Relaxed structures: Pmc21 ScAlN2(010) [wurtzite (10-10)] on R-3c Al2O3(01-12)

3 cells of ScAlN2(010) on 2 of Al2O3(01-12), with [001] along [01-1-1]; the film is strained by +3.7% and −4.7% in the plane and +0.2% along its normal. The learned potential PET-MAD placed the film on the substrate, for up to three pairs of terminations. DFT then relaxed up to 6 Å on each side of the interface, with the rest of the substrate held and the rest of the film rigid, and the same atoms of each slab alone.

The interface (64 Al, 48 N, 60 O and 24 Sc atoms), relaxed in r2SCAN+rVV10:
196
Lattice="0 5.1145 0 -9.4981 0 0 0 0 53.76" pbc="T T F"
O -6.357 1.017 7.184
O -1.608 1.017 7.184
O -5.515 3.575 7.186
O -0.766 3.575 7.186
Al -4.884 0.123 7.593
Al -0.135 0.123 7.593
Al -6.988 2.68 7.593
Al -2.239 2.68 7.593
O -8.568 1.597 8.099
O -3.819 1.597 8.099
O -8.053 4.154 8.099
O -3.304 4.154 8.099
Al -7.141 0.474 8.874
Al -2.392 0.474 8.874
Al -9.48 3.032 8.875
Al -4.731 3.032 8.875
O -6.388 2.291 9.323
O -1.639 2.291 9.323
O -5.484 4.849 9.324
O -0.735 4.849 9.324
O -7.86 0.562 10.6
O -3.111 0.562 10.6
O -8.762 3.118 10.601
O -4.013 3.118 10.601
Al -7.122 2.348 10.986
Al -2.373 2.348 10.986
Al -4.75 4.905 10.987
Al -0.001 4.905 10.987
O -5.669 1.233 11.694
O -0.92 1.233 11.694
O -6.203 3.791 11.694
O -1.454 3.791 11.694
Al -7.124 0.119 12.402
Al -2.375 0.119 12.402
Al -4.749 2.676 12.402
Al 0 2.676 12.402
O -7.851 1.909 12.757
O -3.102 1.909 12.757
O -8.771 4.466 12.757
O -4.022 4.466 12.757
O -6.396 0.206 14.102
O -1.647 0.206 14.102
O -5.476 2.763 14.102
O -0.727 2.763 14.102
Al -7.124 1.996 14.457
Al -2.375 1.996 14.457
Al -4.749 4.553 14.457
Al 0 4.553 14.457
O -8.578 0.881 15.166
O -3.829 0.881 15.166
O -8.044 3.438 15.166
O -3.295 3.438 15.166
Al -4.749 2.323 15.874
Al 0 2.323 15.874
Al -7.124 4.881 15.874
Al -2.375 4.881 15.874
O -6.396 1.556 16.229
O -1.647 1.556 16.229
O -5.476 4.114 16.229
O -0.727 4.114 16.229
O -8.771 2.411 17.574
O -4.022 2.411 17.574
O -7.851 4.968 17.574
O -3.102 4.968 17.574
Al -7.124 1.643 17.929
Al -2.375 1.643 17.929
Al -4.749 4.201 17.929
Al 0 4.201 17.929
O -5.672 0.525 18.629
O -0.916 0.536 18.613
O -6.204 3.082 18.627
O -1.45 3.085 18.616
Al -7.122 4.532 19.325
Al -2.379 4.524 19.29
Al -9.49 1.963 19.363
Al -4.77 1.96 19.369
O -3.114 1.199 19.723
O -8.742 3.752 19.728
O -4.013 3.752 19.722
O -7.855 1.186 19.763
O -1.601 4.612 20.91
O -0.72 2.091 21.033
O -6.379 4.556 20.987
O -5.498 2.032 21.061
Al -2.326 1.328 21.394
Al -9.463 3.814 21.428
Al -4.746 3.768 21.428
Al -7.121 1.257 21.519
O -3.281 2.715 22.157
O -8.526 0.088 22.317
O -3.838 0.096 22.259
O -8.075 2.664 22.306
Al -2.303 4.208 22.492
Al -7 4.094 22.615
O -1.65 0.711 23.047
Al -4.73 1.678 23.141
O -0.831 3.471 23.131
O -6.292 0.621 23.199
Al -0.19 1.771 23.213
O -5.477 3.359 23.196
N -3.993 1.674 24.949
Sc -4.034 4.603 24.91
Sc -0.72 4.684 24.965
N -0.522 1.696 25.117
Sc -7.03 5.107 25.229
N -7.053 1.898 25.458
Al -2.294 2.152 25.856
N -2.37 4.083 25.992
Al -5.438 2.325 26.126
Al -8.629 2.361 26.183
N -8.681 4.249 26.189
N -5.414 4.232 26.232
N -2.308 1.575 27.644
Al -2.317 4.815 27.811
N -5.412 1.64 27.872
N -8.669 1.651 27.919
Al -8.667 4.885 27.951
Al -5.435 4.879 27.979
N -0.768 4.362 28.849
Sc -3.82 2.224 28.904
Sc -0.785 2.227 28.907
Sc -7.038 2.259 28.941
N -7.052 4.397 28.88
N -3.844 4.358 28.868
N -7.057 1.817 30.995
N -3.891 1.817 30.995
N -0.725 1.817 30.995
Sc -7.057 4.79 30.959
Sc -3.89 4.79 30.959
Sc -0.725 4.79 30.959
Al -8.639 2.296 31.953
Al -5.473 2.296 31.953
Al -2.307 2.296 31.953
N -8.639 4.175 32.091
N -5.473 4.175 32.091
N -2.307 4.175 32.091
N -8.639 1.616 33.699
N -5.473 1.616 33.699
N -2.307 1.616 33.699
Al -8.639 4.853 33.837
Al -5.473 4.853 33.837
Al -2.307 4.853 33.837
Sc -7.056 2.233 34.83
Sc -3.89 2.233 34.83
Sc -0.724 2.233 34.83
N -7.057 4.375 34.794
N -3.89 4.375 34.794
N -0.725 4.375 34.794
N -7.057 1.817 36.923
N -3.891 1.817 36.923
N -0.725 1.817 36.923
Sc -7.057 4.79 36.886
Sc -3.89 4.79 36.886
Sc -0.725 4.79 36.886
Al -8.639 2.296 37.88
Al -5.473 2.296 37.88
Al -2.307 2.296 37.88
N -8.639 4.175 38.018
N -5.473 4.175 38.018
N -2.307 4.175 38.018
N -8.639 1.616 39.626
N -5.473 1.616 39.626
N -2.307 1.616 39.626
Al -8.639 4.853 39.764
Al -5.473 4.853 39.764
Al -2.307 4.853 39.764
N -7.057 4.375 40.721
N -3.89 4.375 40.721
N -0.725 4.375 40.721
Sc -7.056 2.233 40.758
Sc -3.89 2.233 40.758
Sc -0.724 2.233 40.758
N -7.065 1.814 42.844
N -3.899 1.814 42.844
N -0.733 1.814 42.844
Sc -7.063 4.79 42.806
Sc -3.897 4.79 42.806
Sc -0.731 4.79 42.806
Al -8.648 2.294 43.782
Al -5.482 2.294 43.782
Al -2.316 2.294 43.782
N -8.648 4.164 43.917
N -5.481 4.164 43.917
N -2.316 4.164 43.917
N -8.649 1.597 45.549
N -5.483 1.597 45.549
N -2.317 1.597 45.549
Al -8.648 4.786 45.712
Al -5.482 4.786 45.712
Al -2.316 4.786 45.712
Sc -7.065 2.266 46.592
Sc -3.899 2.266 46.592
Sc -0.733 2.266 46.592
N -7.066 4.278 46.579
N -3.9 4.278 46.579
N -0.734 4.278 46.579

The strained slab of Pmc21 ScAlN2(010) [wurtzite (10-10)] alone (24 Al, 48 N and 24 Sc atoms), relaxed in r2SCAN+rVV10:
96
Lattice="0 5.1145 0 -9.4981 0 0 0 0 34.56" pbc="T T F"
Sc -7.058 4.817 6.52
Sc -3.892 4.817 6.52
Sc -0.726 4.817 6.519
N -7.058 1.715 6.568
N -3.892 1.715 6.568
N -0.726 1.715 6.568
Al -8.641 2.24 7.429
Al -5.475 2.24 7.429
Al -2.309 2.24 7.429
N -8.641 4.176 7.579
N -5.475 4.176 7.579
N -2.309 4.176 7.579
N -8.641 1.626 9.224
N -5.475 1.626 9.224
N -2.309 1.626 9.224
Al -8.641 4.867 9.353
Al -5.475 4.867 9.353
Al -2.309 4.867 9.353
Sc -7.058 2.24 10.332
Sc -3.892 2.24 10.332
Sc -0.726 2.24 10.332
N -7.058 4.378 10.291
N -3.892 4.378 10.291
N -0.726 4.378 10.291
N -7.055 1.823 12.417
N -3.889 1.823 12.417
N -0.723 1.823 12.417
Sc -7.055 4.796 12.381
Sc -3.889 4.796 12.381
Sc -0.723 4.796 12.381
Al -8.638 2.302 13.375
Al -5.472 2.302 13.375
Al -2.306 2.302 13.375
N -8.638 4.181 13.512
N -5.472 4.181 13.512
N -2.306 4.181 13.512
N -8.638 1.622 15.12
N -5.472 1.622 15.12
N -2.306 1.622 15.12
Al -8.638 4.859 15.258
Al -5.472 4.859 15.258
Al -2.306 4.859 15.258
N -7.055 4.38 16.216
N -3.889 4.38 16.216
N -0.723 4.38 16.216
Sc -7.055 2.239 16.252
Sc -3.889 2.239 16.252
Sc -0.723 2.239 16.252
N -7.055 1.823 18.345
N -3.889 1.823 18.345
N -0.723 1.823 18.345
Sc -7.055 4.796 18.308
Sc -3.889 4.796 18.308
Sc -0.723 4.796 18.308
Al -8.638 2.302 19.302
Al -5.472 2.302 19.302
Al -2.306 2.302 19.302
N -8.638 4.181 19.44
N -5.472 4.181 19.44
N -2.306 4.181 19.44
N -8.638 1.622 21.048
N -5.472 1.622 21.048
N -2.306 1.622 21.048
Al -8.638 4.859 21.186
Al -5.472 4.859 21.186
Al -2.306 4.859 21.186
N -7.055 4.38 22.143
N -3.889 4.38 22.143
N -0.723 4.38 22.143
Sc -7.055 2.239 22.179
Sc -3.889 2.239 22.179
Sc -0.723 2.239 22.179
Sc -7.061 4.796 24.228
Sc -3.895 4.796 24.228
Sc -0.729 4.796 24.228
N -7.064 1.82 24.266
N -3.898 1.82 24.266
N -0.732 1.82 24.266
Al -8.647 2.3 25.203
Al -5.481 2.3 25.203
Al -2.315 2.3 25.203
N -8.646 4.17 25.339
N -5.48 4.17 25.339
N -2.314 4.17 25.339
N -8.648 1.603 26.971
N -5.482 1.603 26.971
N -2.316 1.603 26.971
Al -8.647 4.792 27.134
Al -5.481 4.792 27.134
Al -2.315 4.792 27.134
Sc -7.064 2.272 28.014
Sc -3.898 2.272 28.014
Sc -0.732 2.272 28.014
N -7.064 4.284 28.001
N -3.898 4.284 28.001
N -0.733 4.284 28.001
